Relaxed crystal structures

Ga8As7P (F-43m), relaxed in HSE06:
{"group": "F-43m", "cell": {"a": 11.307}, "sites": [["Ga", "16e", 0.1251, 0.1251, 0.1251], ["Ga", "16e", 0.6227, 0.6227, 0.6227], ["As", "4a", 0, 0, 0], ["As", "24g", -0.0001, 0.25, 0.25], ["P", "4b", 0.5, 0.5, 0.5]]}

CdAsP (I212121), relaxed in HSE06:
{"group": "I2_12_12_1", "cell": {"a": 4.59, "b": 7.67, "c": 8.151}, "sites": [["Cd", "4a", 0.1358, 0, 0.25], ["As", "4b", 0.25, 0.5604, 0], ["P", "4c", 0, 0.25, 0.6716]]}

CdAsP (Pna21), relaxed in HSE06:
{"group": "Pna2_1", "cell": {"a": 10.093, "b": 5.588, "c": 5.406}, "sites": [["Cd", "4a", 0.1598, 0.1127, 0.2606], ["P", "4a", 0.1232, 0.4373, 0.5976], ["As", "4a", 0.9942, 0.2641, 0.9074]]}

CdAsP (I212121), relaxed in HSEsol:
{"group": "I2_12_12_1", "cell": {"a": 4.538, "b": 7.555, "c": 8.046}, "sites": [["Cd", "4a", 0.1348, 0, 0.25], ["As", "4b", 0.25, 0.5574, 0], ["P", "4c", 0, 0.25, 0.6729]]}

CdAsP (Pna21), relaxed in HSEsol:
{"group": "Pna2_1", "cell": {"a": 9.986, "b": 5.523, "c": 5.34}, "sites": [["Cd", "4a", 0.1597, 0.1118, 0.2606], ["P", "4a", 0.124, 0.4367, 0.5963], ["As", "4a", 0.9943, 0.2622, 0.9072]]}

Cd2Sn2As3P (C2), relaxed in HSE06:
{"group": "C2", "cell": {"a": 13.337, "b": 6.107, "c": 6.081, "beta": 116.9}, "sites": [["Cd", "4c", 0.1208, 0, 0.861], ["Sn", "4c", 0.1241, 0.4885, 0.3774], ["As", "2a", 0, 0.7365, 0], ["As", "4c", 0.2502, 0.7406, 0.747], ["P", "2b", 0, 0.2558, 0.5]]}

CdSiAsP (I212121), relaxed in HSE06:
{"group": "I2_12_12_1", "cell": {"a": 5.762, "b": 5.842, "c": 10.722}, "sites": [["Cd", "4c", 0, 0.25, 0.1179], ["Si", "4c", 0, 0.25, 0.6206], ["As", "4a", 0.289, 0, 0.25], ["P", "4b", 0.25, 0.5485, 0]]}

ZnSnAsP (I212121), relaxed in HSE06:
{"group": "I2_12_12_1", "cell": {"a": 5.759, "b": 5.783, "c": 11.579}, "sites": [["Zn", "4c", 0, 0.25, 0.1167], ["Sn", "4c", 0, 0.25, 0.6234], ["As", "4a", 0.7752, 0, 0.25], ["P", "4b", 0.25, 0.0129, 0]]}
